Relaxed structures: amorphous Zn45Ge30W20Ga5 oxide

A learned potential made each cell by melting and quenching, and DFT then relaxed it at 0 K.

A cell of the glass, with its volume free (Ga2Ge11O62W7Zn16), relaxed in r2SCAN+rVV10:
98
Lattice="10.9054 0 0 0 10.9054 0 0 0 10.9054" pbc="T T T"
O 10.658 8.554 0.041
Ge 4.054 9.463 0.041
Zn 7.262 9.112 0.266
O 1.288 0.5 0.359
O 4.391 7.601 0.352
O 9.305 0.663 0.483
Ge 2.806 1.395 0.515
O 4.267 0.411 0.66
O 1.197 5.635 0.781
Ga 10.82 1.505 0.991
Zn 10.643 6.903 1.052
O 10.807 3.274 1.171
O 2.65 9.289 1.272
Zn 9.022 3.915 1.587
O 6.999 7.763 1.62
O 7.569 2.589 1.784
Ge 5.283 7.432 1.889
O 7.183 10.407 1.905
O 2.575 2.279 2.021
O 9.174 5.808 1.961
Ga 8.337 0.913 2.112
Zn 1.256 4.105 2.309
Zn 5.443 0.04 2.413
O 4.766 8.987 2.654
O 10.181 1.121 2.831
O 5.063 5.983 2.753
Ge 3.013 9.572 2.99
O 5.108 2.488 3.239
O 0.078 7.361 3.17
Zn 7.699 8.724 3.211
O 1.326 10.426 3.292
O 3.793 0.262 3.475
Ge 3.373 2.125 3.666
O 10.734 4.591 3.693
W 9.853 6.134 3.711
O 9.418 9.606 3.727
O 7.668 4.233 3.921
O 7.763 1.204 4.013
O 2.377 3.666 3.969
Zn 6.469 5.836 3.977
W 6.753 2.69 4.138
O 8.132 6.952 4.147
O 2.596 8.323 4.149
W 10.68 10.763 4.104
O 6.842 9.55 4.77
O 10.579 1.108 5.487
O 3.213 2.006 5.48
O 3.676 5.125 5.716
O 9.967 6.261 5.72
Ge 1.913 8.69 5.716
O 0.418 9.668 5.725
O 6.258 2.681 5.778
Ge 2.5 3.816 5.825
O 6.285 5.926 5.891
O 0.853 4.489 6.295
Zn 8.098 6.501 6.333
W 7.247 9.768 6.476
O 1.732 7.173 6.593
O 3.154 9.507 6.636
Zn 3.528 0.542 6.838
Ge 4.88 5.658 6.849
O 8.788 10.693 6.832
Ge 0.317 6.172 7.049
O 7.493 8.161 7.142
O 5.789 10.49 7.2
W 10.768 0.41 7.308
O 1.586 0.626 7.393
O 2.613 3.322 7.632
O 8.336 5.18 7.847
O 4.53 6.998 7.928
O 10.278 7.537 7.867
Zn 0.688 3.387 8.042
O 5.119 4.291 7.981
O 10.331 1.935 8.159
Zn 3.105 8.315 8.221
O 4.38 1.512 8.359
O 0.545 5.231 8.734
O 10.587 10.087 8.713
W 4.046 3.19 9.044
Zn 5.731 0.264 9.069
O 7.26 1.292 9.413
Ge 9.851 8.341 9.36
Zn 8.754 0.205 9.612
W 8.127 5.384 9.583
O 1.952 7.468 9.585
O 8.316 9.182 9.586
O 3.025 9.814 9.562
O 3.284 4.997 9.778
Zn 4.669 6.393 9.769
Ge 1.728 5.811 10.022
O 6.497 5.895 10.008
O 2.559 2.543 10.129
O 9.251 6.662 10.169
O 5.656 9.62 10.224
O 5.198 3.096 10.405
O 8.47 3.86 10.443
Zn 1.347 9.48 10.559
Zn 6.984 2.466 10.839

A cell of the glass, with its volume free (Ga2Ge11O63W7Zn17), relaxed in r2SCAN+rVV10:
100
Lattice="11.2029 0 0 0 11.2029 0 0 0 11.2029" pbc="T T T"
Ge 6.643 6.342 0.075
O 4.383 3.623 0.504
O 8.207 9.707 0.535
O 11.199 11.012 0.605
Zn 5.249 1.782 0.662
O 9.151 2.773 0.79
O 10.346 7.013 0.847
W 1.44 0.774 0.943
O 2.795 10.827 1.011
O 5.206 6.046 1.222
O 5.399 9.735 1.405
Zn 8.358 4.547 1.569
O 7.5 6.907 1.621
Zn 8.959 8.194 1.613
O 2.823 8.102 1.667
O 6.891 0.86 1.777
Ge 7.045 10.332 1.768
Ge 5.054 4.404 1.991
O 6.646 3.756 2.287
Zn 2.89 6.289 2.277
O 4.368 1.847 2.527
O 1.196 1.518 2.551
Zn 10.981 6.389 2.585
Zn 3.715 9.551 2.568
O 9.601 5.05 2.884
Zn 6.485 7.643 3.023
Zn 7.402 2.103 3.139
O 3.807 4.766 3.137
O 7.701 9.358 3.087
O 1.368 5.889 3.297
O 10.013 8.027 3.338
O 9.245 2.339 3.696
O 10.381 10.791 3.716
O 2.952 10.815 3.836
O 4.943 8.592 3.909
W 3.591 1.27 4.029
Zn 11.014 1.463 3.985
Ge 9.669 3.952 4.234
Zn 2.041 4.403 4.225
O 5.878 6.304 4.557
W 9.816 9.361 4.556
O 2.452 2.467 4.72
O 0.099 3.542 4.72
O 6.934 2.591 4.969
O 4.848 1.105 5.264
O 3.11 7.427 5.414
W 4.886 7.508 5.405
O 8.64 4.708 5.457
O 8.415 10.177 5.578
O 8.54 7.695 5.712
O 11.124 8.998 5.7
O 0.408 1.055 5.949
O 2.127 4.793 6.24
Zn 0.916 3.112 6.406
Ge 9.016 6.11 6.407
W 6.023 2.491 6.467
O 4.345 3.31 6.487
Zn 1.618 8.131 6.503
O 5.949 8.585 6.537
O 10.752 6.121 6.592
Ge 7.665 9.003 6.655
O 2.313 9.995 6.755
O 4.766 6.089 7.002
W 1.345 0.192 7.247
Ge 3.596 4.771 7.163
O 6.393 1.013 7.423
O 6.701 3.757 7.513
O 2.371 1.491 7.923
O 8.144 6.153 7.909
Ge 0.602 5.679 7.956
O 1.804 6.91 7.992
O 0.599 3.916 8.189
Zn 6.31 5.584 8.154
O 8.193 9.433 8.205
O 0.248 10.894 8.522
O 3.345 4.282 8.878
O 9.185 3.368 9.148
Zn 5.932 0.777 9.204
Zn 1.957 2.919 9.251
O 10.745 6.122 9.426
Zn 8.955 5.275 9.463
O 5.535 5.778 9.887
O 6.387 10.206 9.917
O 9.02 0.649 9.971
O 9.741 8.806 9.984
Ge 7.832 9.173 9.963
O 7.285 7.542 10.145
Zn 10.461 10.591 10.107
O 3.927 8.638 10.222
O 6.712 2.27 10.372
W 8.519 2.301 10.407
O 4.475 0.692 10.462
Ga 4.006 5.008 10.494
Ge 10.864 7.545 10.491
O 1.149 8.442 10.496
O 1.607 2.029 10.873
Ga 4.735 10.124 10.865
O 7.834 5.023 10.996
Ge 2.692 7.846 11.119
O 2.635 6.068 11.155

A cell of the glass, with its volume free (Ga2Ge11O66W8Zn17), relaxed in r2SCAN+rVV10:
104
Lattice="11.2442 0 0 0 11.2442 0 0 0 11.2442" pbc="T T T"
W 1.093 1.197 0.049
Ga 7.081 1.394 0.227
O 8.824 4.862 0.304
O 1.011 7.619 0.334
O 5.646 2.496 0.481
O 3.207 4.67 0.527
O 0.034 3.578 0.804
O 8.115 11.131 0.889
Zn 7.482 5.999 0.988
O 8.89 2.275 1.244
O 11.14 0.392 1.379
O 5.661 5.272 1.377
O 2.043 1.878 1.497
Zn 1.879 3.873 1.568
Ge 9.478 0.68 1.741
Ge 0.787 8.278 1.887
O 2.134 9.544 1.936
Zn 5.448 3.487 2.131
O 5.048 8.644 2.214
O 10.496 9.1 2.299
O 10.452 6.486 2.421
O 7.877 7.097 2.462
O 4.292 0.125 2.689
W 3.736 9.69 2.793
Ge 9.336 7.927 2.996
Zn 2.99 1.477 3.052
O 6.606 2.275 3.05
O 3.848 3.301 3.198
O 1.28 4.693 3.207
O 1.291 7.472 3.433
Zn 6.483 8.075 3.364
O 9.255 0.703 3.456
O 8.104 9.289 3.539
O 4.309 6.054 3.747
W 0.122 5.804 3.902
O 10.037 4.496 4.294
Ge 8.422 10.76 4.417
O 3.43 9.359 4.49
Ge 6.551 1.905 4.698
O 9.939 7.483 4.656
O 2.41 1.912 4.843
Ge 3.636 3.181 4.941
O 6.966 0.218 5.075
O 5.914 7.734 5.143
Zn 2.08 8.051 5.178
O 10.871 2.053 5.383
O 7.871 2.908 5.401
W 4.79 6.335 5.379
O 5.013 2.126 5.592
O 0.782 6.138 5.584
W 9.651 3.27 5.678
O 9.559 10.381 5.68
O 3.339 4.593 5.869
O 5.874 5.028 5.996
Ga 10.348 8.704 5.955
Zn 1.305 1.232 6.28
O 3.401 7.179 6.368
O 0.878 9.001 6.354
O 10.121 4.472 6.873
O 2.615 11.125 6.922
Zn 1.946 5.516 6.972
Zn 4.351 0.766 7.135
O 9.259 1.976 7.44
O 1.233 2.771 7.54
Zn 9.55 11.053 7.545
O 9.547 8.677 7.609
O 5.323 10.328 7.627
O 0.206 0.116 7.73
Zn 4.397 8.586 7.711
Ge 1.48 10.022 7.791
O 6.51 1.361 7.927
Zn 5.791 4.962 7.933
O 5.63 7.059 8.048
O 7.532 4.126 8.152
O 3.927 2.289 8.426
Ge 7.806 2.426 8.41
Zn 10.963 2.084 8.514
Zn 9.21 5.182 8.452
O 2.735 8.984 8.595
Ge 2.458 3.256 8.692
O 2.487 4.983 8.674
Ge 6.518 10.881 8.8
O 8.412 6.874 8.912
O 10.993 6.441 8.98
O 8.315 10.938 8.966
W 10.205 7.989 9.206
O 0.35 9.168 9.154
Ge 6.795 7.467 9.29
O 10.216 3.815 9.442
O 5.026 4.55 9.673
O 6.695 9.165 9.713
Zn 4.837 2.136 10.069
O 8.143 2.34 10.162
O 1.953 2.523 10.244
Zn 2.216 8.177 10.242
O 5.919 0.382 10.304
O 10.72 1.524 10.391
O 3.831 7.146 10.715
Zn 8.302 9.886 10.692
O 1.853 11.024 10.679
O 6.403 6.619 10.754
O 9.46 8.393 10.812
W 4.59 5.58 11.101
W 9.745 3.417 11.154

A cell of the glass, with its volume free (Ga2Ge11O62W7Zn16), relaxed in r2SCAN+rVV10:
98
Lattice="10.9211 0 0 0 10.9211 0 0 0 10.9211" pbc="T T T"
O 5.859 10.306 0.183
Zn 3.757 2.107 0.271
O 3.329 4.011 0.376
O 9.794 8.149 0.442
O 10.517 2.526 0.535
O 6.446 5.025 0.455
W 2.471 5.535 0.655
Ge 6.947 0.638 0.834
O 5.611 2.152 0.855
Zn 0.57 8.918 0.886
Zn 4.511 9.052 0.953
O 8.504 10.681 1.111
W 10.711 4.137 1.218
O 2.63 0.915 1.305
O 9.193 5.111 1.338
O 1.374 7.173 1.374
O 7.526 7.27 1.7
O 3.64 6.433 1.755
Zn 8.544 8.917 1.777
W 7.281 5.543 1.915
O 1.462 4.509 2.103
O 2.957 9.183 2.125
O 0.647 10.127 2.468
O 7.627 3.629 2.576
O 6.648 0.644 2.705
Zn 5.917 2.561 2.719
O 5.65 8.938 2.68
Ge 2.431 7.608 2.815
W 2.269 0.136 2.863
O 10.426 3.586 3.152
O 5.986 5.584 3.202
O 9.52 8.763 3.418
O 4.007 0.189 3.574
Ge 5.622 10.429 3.582
O 1.708 1.63 3.742
Zn 5.331 7.344 3.739
Ge 8.839 3.907 3.847
Zn 1.329 3.52 4.041
O 8.654 5.658 4.104
O 1.097 7.529 4.056
O 3.512 7.292 4.254
W 10.825 9.434 4.442
O 5.389 2.511 4.486
O 1.733 10.142 4.691
O 2.642 4.658 4.835
O 10.16 0.124 4.878
Zn 4.383 4.032 4.879
O 6.684 7.722 5.105
O 8.43 2.979 5.209
O 6.121 10.438 5.288
Zn 7.124 5.853 5.415
Ga 2.179 6.412 5.359
Zn 9.81 6.715 5.588
Zn 6.769 1.903 5.661
Zn 1.51 0.879 5.812
O 0.436 2.782 5.876
O 10.533 8.482 5.928
Zn 9.729 1.678 5.986
O 5.642 4.913 6.065
O 0.473 5.657 6.052
Ge 6.582 8.975 6.288
O 2.929 1.885 6.691
O 8.435 6.105 6.877
O 8.135 1.343 6.975
Ge 0.477 4.152 6.986
O 8.118 9.456 6.965
O 3.016 6.68 7.108
O 5.59 2.214 7.333
O 3.958 10.361 7.294
O 0.49 0.211 7.413
Ga 5.761 4.086 7.641
W 4.131 1.132 7.745
O 5.659 8.429 7.701
O 9.962 3.92 7.973
Zn 3.66 8.423 8.048
Ge 8.04 10.896 8.002
O 1.807 4.181 8.105
Ge 8.683 5.083 8.258
Ge 3.013 5.42 8.354
O 1.85 8.974 8.435
O 10.169 8.331 8.593
O 6.368 10.852 8.63
O 7.268 4.113 8.692
W 0.344 9.849 8.673
O 4.44 4.542 8.761
O 9.374 10.803 9.107
O 3.618 1.361 9.418
Ge 5.998 9.284 9.462
O 9.012 6.019 9.685
O 7.453 8.388 9.831
O 2.714 6.283 9.891
Ge 9.066 7.758 9.856
O 4.463 8.571 9.961
O 0.585 10.387 10.391
Zn 6.806 3.325 10.504
O 7.834 1.754 10.649
Zn 9.644 0.83 10.845
O 0.648 5.041 10.813

A cell of the glass, with its volume free (Ga2Ge11O62W7Zn16), relaxed in r2SCAN+rVV10:
98
Lattice="10.9202 0 0 0 10.9202 0 0 0 10.9202" pbc="T T T"
O 7.997 1.331 0.037
Zn 3.89 2.674 0.043
O 8.62 4.468 0.555
O 6.826 6.585 0.628
O 0.275 8.14 0.602
O 2.301 6.312 0.854
Zn 1.926 0.249 1.035
Zn 9.587 2.769 0.975
O 2.538 9.377 1.057
Ge 7.319 8.394 1.201
O 3.724 0.967 1.428
Ge 7.971 0.419 1.547
O 5.137 2.885 1.591
Ge 8.063 5.69 1.615
W 1.847 7.845 1.657
O 4.838 5.493 1.78
O 8.518 9.713 1.783
O 6.294 0.319 1.934
O 8.7 7.307 1.872
O 10.734 3.708 2.263
O 1.236 1.477 2.407
O 8.95 1.555 2.445
O 6.168 8.32 2.581
W 4.898 1.258 2.776
Zn 9.884 8.525 2.802
O 0.062 10.122 2.8
Ga 5.727 4.044 2.908
O 7.322 5.007 3.095
O 0.69 7.525 3.063
O 3.173 7.825 3.087
Zn 3.603 6.026 3.245
O 1.941 4.749 3.539
O 6.294 2.34 3.704
O 9.811 5.773 3.696
W 0.665 0.5 3.814
O 3.619 2.043 3.949
W 10.918 4.372 3.861
O 4.818 10.612 3.867
Ge 5.855 9.179 4.062
O 4.429 4.53 4.234
Zn 8.314 1.92 4.254
Ge 2.76 3.452 4.5
O 1.07 2.74 4.747
Zn 3.005 8.961 4.736
O 2.012 10.624 4.672
O 9.808 8.425 4.794
O 9.548 3.494 4.865
Zn 8.228 5.271 4.889
O 7.326 9.619 4.926
O 10.19 0.845 4.966
Zn 0.412 7.303 5.025
O 4.837 8.326 5.204
O 0.484 5.434 5.688
Ge 8.425 8.53 5.808
O 7.797 6.869 6.004
O 1.91 7.929 6.018
O 7.951 1.605 6.151
O 2.876 3.984 6.239
Zn 4.824 4.434 6.18
Zn 10.65 2.368 6.299
O 7.125 4.423 6.4
O 5.238 2.592 6.858
Ge 6.985 2.754 7.013
Ge 1.462 4.81 7.009
O 5.263 6.045 7.007
Zn 4.912 8.028 7.101
Zn 8.92 0.293 7.291
O 8.832 9.286 7.328
O 0.483 3.6 7.77
W 6.994 6.077 7.801
Ge 2.092 7.816 7.771
O 10.501 1.205 7.917
Zn 4.072 1.765 8.094
O 2.182 5.997 8.088
O 2.279 1.451 8.207
O 8.632 5.499 8.245
O 6.701 7.87 8.151
O 3.526 8.665 8.152
O 0.658 8.319 8.633
O 7.35 10.901 8.6
O 7.477 2.731 8.702
Ga 7.792 9.108 9.109
W 0.802 1.836 9.248
O 6.276 5.457 9.382
Ge 6.852 1.326 9.617
Zn 9.57 4.533 9.601
O 5.119 1.567 9.743
Ge 10.683 7.546 9.947
O 9.018 7.971 9.884
O 0.094 5.811 9.976
O 10.321 2.836 10.11
O 3.958 4.612 10.219
O 1.996 3.009 10.293
Zn 1.852 4.976 10.297
O 0.812 0.492 10.4
O 4.395 7.398 10.495
O 6.818 9.28 10.715
W 5.069 5.894 10.882

A cell of the glass, with its volume free (Ga2Ge11O66W8Zn17), relaxed in r2SCAN+rVV10:
104
Lattice="11.2793 0 0 0 11.2793 0 0 0 11.2793" pbc="T T T"
O 1.64 0.921 0.104
O 6.773 7.134 0.107
Zn 0.334 5.098 0.248
O 3.895 6.667 0.221
Ge 5.198 7.766 0.528
O 0.272 7.117 0.612
O 0.024 3.168 0.661
O 2.605 9.717 1.145
O 4.193 0.797 1.193
O 3.804 3.466 1.413
Zn 3.234 5.257 1.376
O 8.738 8.556 1.396
W 6.625 1.388 1.509
Zn 4.457 10.207 1.56
Zn 1.567 8.23 1.75
O 8.251 1.814 1.804
O 6.534 10.849 1.758
O 10.727 0.535 2.226
Zn 10.187 7.432 2.184
O 5.05 8.341 2.251
W 3.535 2.003 2.396
O 1.531 5.169 2.392
O 9.147 5.831 2.426
Zn 11.168 2.426 2.455
O 11.224 9.085 2.522
Zn 7.715 9.56 2.632
O 1.794 2.02 2.651
O 5.708 2.224 2.782
O 4.555 5.702 2.967
O 2.522 7.521 3.242
O 9.811 3.291 3.484
W 10.793 10.554 3.464
O 6.949 4.365 3.575
Ge 4.241 7.347 3.56
W 8.718 4.672 3.699
O 3.835 0.663 3.87
O 9.135 9.982 4.014
W 1.326 5.848 4.098
O 11.254 6.987 4.055
O 3.774 3.201 4.177
Ga 5.201 4.489 4.194
O 6.789 9.145 4.278
O 0.979 10.628 4.453
O 10.188 0.849 4.91
O 0.534 4.501 4.979
O 4.953 7.499 5.094
Ge 3.683 1.737 5.244
O 9.046 5.415 5.271
O 2.636 6.064 5.356
O 7.766 0.242 5.731
O 8.046 2.777 5.754
W 7.54 9.74 5.77
O 5.308 4.576 6.026
O 2.175 1.461 6.062
W 9.288 1.58 6.222
Zn 1.589 10.748 6.229
O 5.006 1.577 6.371
Zn 10.504 4.754 6.396
O 8.867 8.771 6.456
Zn 6.324 3.035 6.634
Zn 4.424 8.406 6.598
Zn 3.538 5.073 6.716
O 10.667 2.754 6.752
O 1.052 8.903 6.941
O 6.14 9.613 6.951
O 3.312 10.046 6.973
Zn 10.558 8.27 7.249
Zn 4.798 11.174 7.319
Ga 1.109 2.252 7.402
O 2.21 3.82 7.509
O 0.547 0.438 7.732
O 10.347 6.326 7.708
O 9.136 0.591 7.793
O 8.895 4.048 8.042
O 3.588 7.813 8.271
Ge 2.243 8.982 8.259
O 6.248 3.234 8.581
O 3.99 5.138 8.733
Zn 5.871 5.145 8.795
Ge 10.491 11.199 8.771
W 9.168 5.519 8.921
O 10.466 9.461 8.897
O 5.487 0.467 9.013
O 7.439 6.118 9.014
O 1.076 2.734 9.314
Ge 2.66 3.851 9.268
O 1.275 7.76 9.432
O 2.406 10.286 9.475
Ge 5.379 2.111 9.588
Zn 2.972 6.634 9.749
O 3.71 2.53 9.816
Zn 6.126 10.249 9.917
O 7.843 9.676 10.144
O 10.337 0.951 10.184
O 9.505 7.466 10.195
O 9.981 4.929 10.378
Ge 11.144 8.244 10.402
O 2.057 4.969 10.516
Ge 0.383 1.961 10.751
O 4.937 9.304 11.039
O 6.304 2.061 11.096
Ge 8.133 8.256 11.055
Ge 1.779 10.493 11.099
O 0.174 9.758 11.248
